Relaxed surfaces of Y4SiGe3 (Pmm2)

Miller indices refer to the conventional cell with roughly a = 4.3 Å, b = 3.9 Å, c = 10.7 Å. A slab's termination, or an adsorbate's site, needn't be the most stable one. Unless it was free, the lattice is the bulk crystal's, which may come from another functional.

A (001) slab (3 Ge, 1 Si and 4 Y atoms), relaxed in RPBE with the first 4 atoms held:
8
Lattice="3.9621 0 0 0 4.3302 0 0 0 23.6798" pbc="T T F"
Y 0 2.165 6.512
Ge 1.981 0 6.951
Si 0 0 8.755
Y 1.981 2.165 9.371
Y 0 0 11.765
Ge 1.981 2.165 12.376
Ge 0 2.165 14.287
Y 1.981 0 14.674

A (001) slab with N added as an adsorbate (6 Ge, 1 N, 2 Si and 8 Y atoms), relaxed in RPBE with the first 8 atoms held:
17
Lattice="3.9621 4.3302 0 -3.9621 4.3302 0 0 0 23.6798" pbc="T T F"
Y 0 2.165 6.512
Y 0 6.495 6.512
Ge -1.981 4.33 6.951
Ge 1.981 4.33 6.951
Si 0 0 8.755
Si 0 4.33 8.755
Y -1.981 2.165 9.371
Y 1.981 2.165 9.371
Y 0 8.571 11.693
Y 0 4.395 11.778
Ge -1.869 2.162 12.446
Ge 1.869 2.162 12.446
Ge 0 6.539 14.017
Y -2.163 4.509 14.834
Y 2.163 4.509 14.834
Ge 0 2.56 15.296
N 0 0.805 15.864

A (001) slab with N added as an adsorbate (6 Ge, 1 N, 2 Si and 8 Y atoms), relaxed in RPBE with the first 8 atoms held:
17
Lattice="3.9621 4.3302 0 -3.9621 4.3302 0 0 0 23.6798" pbc="T T F"
Y 0 2.165 6.512
Y 0 6.495 6.512
Ge -1.981 4.33 6.951
Ge 1.981 4.33 6.951
Si 0 0 8.755
Si 0 4.33 8.755
Y -1.981 2.165 9.371
Y 1.981 2.165 9.371
Y -0.045 4.344 11.785
Y 3.917 4.317 11.785
Ge -1.976 2.165 12.359
Ge 1.924 2.165 12.36
Ge 0.037 6.495 14.016
Y 1.761 4.031 14.891
Y -2.201 4.63 14.891
Ge -0.538 2.165 15.183
N 1.261 2.165 15.838

A (001) slab (6 Ge, 2 Si and 8 Y atoms), relaxed in RPBE with the first 8 atoms held:
16
Lattice="3.9621 4.3302 0 -3.9621 4.3302 0 0 0 23.6798" pbc="T T F"
Y 0 2.165 6.512
Y 0 6.495 6.512
Ge -1.981 4.33 6.951
Ge 1.981 4.33 6.951
Si 0 0 8.755
Si 0 4.33 8.755
Y -1.981 2.165 9.371
Y 1.981 2.165 9.371
Y 0 4.331 11.767
Y 0 8.658 11.766
Ge -1.981 6.494 12.374
Ge 1.981 6.494 12.374
Ge 0 2.165 14.292
Ge 0 6.495 14.287
Y -1.981 4.33 14.675
Y 1.981 4.33 14.675
